Relaxed structures: Fm-3m ZrO2(111) on P-3m1 SrZn2P2(0001)

4 cells of ZrO2(111) on 3 of SrZn2P2(0001), with [1-10] along [1-100]; the film is strained by −1.9% and −1.9% in the plane and +2.3% along its normal. The learned potential PET-MAD placed the film on the substrate, for up to three pairs of terminations. DFT then relaxed up to 6 Å on each side of the interface, with the rest of the substrate held and the rest of the film rigid, and the same atoms of each slab alone.

The interface (56 O, 24 P, 12 Sr, 24 Zn and 28 Zr atoms), relaxed in r2SCAN+rVV10:
144
Lattice="0 7.0461 0 -6.1021 -3.523 0 0 0 61.44" pbc="T T F"
Zn -4.07 -2.347 6.621
Zn -2.036 1.176 6.621
Zn -0.002 4.699 6.621
P -2.037 -1.174 6.968
P -4.071 2.349 6.968
P -0.003 2.349 6.968
Sr -4.07 0.001 9.034
Sr -0.002 0.001 9.034
Sr -2.036 3.524 9.034
P -4.069 -2.349 10.97
P -2.035 1.174 10.97
P -0.001 4.697 10.97
Zn -2.034 -1.174 11.633
Zn -4.068 2.349 11.633
Zn 0 2.349 11.633
Zn -4.068 -2.349 13.476
Zn -2.034 1.174 13.476
Zn 0 4.697 13.476
P -2.034 -1.174 14.143
P -4.068 2.349 14.143
P 0 2.349 14.143
Sr -4.068 0 16.094
Sr 0 0 16.094
Sr -2.034 3.523 16.094
P -4.068 -2.349 18.045
P -2.034 1.174 18.045
P 0 4.697 18.045
Zn -2.034 -1.174 18.712
Zn -4.068 2.349 18.712
Zn 0 2.349 18.712
Zn -4.068 -2.349 20.555
Zn -2.034 1.174 20.555
Zn 0 4.697 20.555
P -2.034 -1.174 21.222
P -4.068 2.349 21.222
P 0 2.349 21.222
Sr -4.068 0 23.173
Sr 0 0 23.173
Sr -2.034 3.523 23.173
P -4.068 -2.349 25.125
P -2.034 1.174 25.125
P 0 4.697 25.125
Zn -2.034 -1.174 25.791
Zn -4.068 2.349 25.791
Zn 0 2.349 25.791
Zn -4.068 -2.349 27.634
Zn -2.034 1.174 27.634
Zn 0 4.697 27.634
P -2.034 -1.174 28.309
P -4.068 2.348 28.305
P 0 2.348 28.29
Sr -6.101 -3.495 30.248
Sr -4.093 -0.014 30.247
Sr -2.009 3.506 30.247
P -4.077 -2.354 32.279
P -6.094 1.162 32.281
P -2.03 1.187 32.289
Zn -4.069 2.347 32.598
Zn -2.033 5.871 32.582
Zn -6.096 -1.18 32.934
O -6.08 -1.212 35.061
O -3.015 0.446 35.343
O -2.964 4.118 35.336
O -0.061 5.848 35.346
Zr -5.065 0.538 36.071
Zr -2.016 2.297 36.064
Zr -5.059 4.055 36.071
Zr -2.014 5.82 36.079
O -4.044 2.3 36.732
O -4.191 -1.234 36.877
O -0.927 0.667 36.871
O -0.924 3.937 36.877
O -2.012 5.824 38.183
O -5.021 0.606 38.291
O -2.094 2.298 38.296
O -5.029 3.985 38.295
Zr -4.048 -1.226 39.035
Zr -0.996 0.538 39.033
Zr -0.995 4.058 39.034
Zr -4.047 2.297 39.064
O -6.08 -1.224 39.753
O -3.005 0.488 39.824
O -3.003 4.107 39.822
O -0.034 5.819 39.825
O -4.048 -1.226 41.286
O -0.997 0.536 41.286
O -4.048 2.297 41.286
O -0.997 4.059 41.286
Zr -6.082 -1.226 42.05
Zr -3.03 0.536 42.05
Zr -6.082 2.297 42.05
Zr -3.03 4.059 42.05
O -5.065 0.536 42.813
O -2.014 2.297 42.813
O -5.065 4.059 42.813
O -2.014 5.82 42.813
O -6.082 -1.226 44.286
O -3.031 0.536 44.286
O -6.082 2.297 44.286
O -3.031 4.059 44.286
Zr -5.064 0.536 45.05
Zr -2.014 2.297 45.05
Zr -5.064 4.059 45.05
Zr -2.014 5.82 45.05
O -4.048 -1.226 45.814
O -0.997 0.536 45.814
O -4.048 2.297 45.814
O -0.997 4.059 45.814
O -5.065 0.536 47.286
O -2.014 2.297 47.286
O -5.065 4.059 47.286
O -2.014 5.82 47.286
Zr -4.048 -1.226 48.05
Zr -0.996 0.536 48.05
Zr -4.048 2.297 48.05
Zr -0.996 4.059 48.05
O -6.082 -1.226 48.814
O -3.031 0.536 48.814
O -6.082 2.297 48.814
O -3.031 4.059 48.814
O -4.048 -1.226 50.283
O -0.997 0.536 50.283
O -4.048 2.297 50.283
O -0.997 4.059 50.283
Zr -6.086 -1.226 51.043
Zr -3.035 0.536 51.043
Zr -6.086 2.297 51.043
Zr -3.035 4.059 51.043
O -5.065 0.536 51.815
O -2.014 2.297 51.815
O -5.065 4.059 51.815
O -2.014 5.82 51.815
O -6.082 -1.227 53.233
O -3.031 0.535 53.233
O -6.082 2.296 53.233
O -3.031 4.058 53.233
Zr -5.068 0.53 54.003
Zr -2.017 2.291 54.003
Zr -5.068 4.053 54.003
Zr -2.017 5.814 54.003
O -4.047 -1.225 54.835
O -0.996 0.536 54.835
O -4.047 2.298 54.835
O -0.996 4.059 54.835

The strained slab of Fm-3m ZrO2(111) alone (56 O and 28 Zr atoms), relaxed in r2SCAN+rVV10:
84
Lattice="0 7.0461 0 -6.1021 -3.523 0 0 0 33.6" pbc="T T F"
O -6.078 -1.226 7.01
O -3.027 0.535 7.01
O -6.078 2.297 7.01
O -3.027 4.058 7.01
Zr -5.062 0.535 7.836
Zr -2.011 2.296 7.836
Zr -5.062 4.058 7.836
Zr -2.011 5.819 7.836
O -4.045 -1.226 8.602
O -0.994 0.535 8.602
O -4.045 2.297 8.602
O -0.994 4.058 8.602
O -5.062 0.535 10.022
O -2.011 2.297 10.022
O -5.062 4.059 10.022
O -2.011 5.82 10.022
Zr -4.046 -1.226 10.793
Zr -0.995 0.535 10.793
Zr -4.046 2.297 10.793
Zr -0.995 4.058 10.793
O -6.08 -1.226 11.559
O -3.029 0.536 11.559
O -6.08 2.297 11.559
O -3.029 4.059 11.559
O -4.047 -1.225 13.036
O -0.996 0.536 13.036
O -4.047 2.298 13.036
O -0.996 4.059 13.036
Zr -6.081 -1.225 13.8
Zr -3.03 0.536 13.8
Zr -6.081 2.298 13.8
Zr -3.03 4.059 13.8
O -5.064 0.536 14.563
O -2.013 2.298 14.563
O -5.064 4.059 14.563
O -2.013 5.821 14.563
O -6.081 -1.225 16.036
O -3.03 0.536 16.036
O -6.081 2.298 16.036
O -3.03 4.059 16.036
Zr -5.064 0.536 16.8
Zr -2.013 2.298 16.8
Zr -5.064 4.059 16.8
Zr -2.013 5.821 16.8
O -4.047 -1.225 17.563
O -0.996 0.536 17.563
O -4.047 2.298 17.563
O -0.996 4.059 17.563
O -5.064 0.536 19.037
O -2.013 2.298 19.037
O -5.064 4.059 19.037
O -2.013 5.821 19.037
Zr -4.047 -1.225 19.8
Zr -0.996 0.536 19.8
Zr -4.047 2.298 19.8
Zr -0.996 4.059 19.8
O -6.081 -1.225 20.564
O -3.03 0.536 20.564
O -6.081 2.298 20.564
O -3.03 4.059 20.564
O -4.047 -1.225 22.033
O -0.996 0.537 22.033
O -4.047 2.298 22.033
O -0.996 4.06 22.033
Zr -6.085 -1.225 22.793
Zr -3.034 0.536 22.793
Zr -6.085 2.298 22.793
Zr -3.034 4.059 22.793
O -5.064 0.536 23.565
O -2.013 2.298 23.565
O -5.064 4.059 23.565
O -2.013 5.821 23.565
O -6.081 -1.226 24.983
O -3.03 0.535 24.983
O -6.081 2.297 24.983
O -3.03 4.058 24.983
Zr -5.067 0.53 25.753
Zr -2.016 2.292 25.753
Zr -5.067 4.053 25.753
Zr -2.016 5.815 25.753
O -4.046 -1.225 26.585
O -0.995 0.537 26.585
O -4.046 2.298 26.585
O -0.995 4.06 26.585
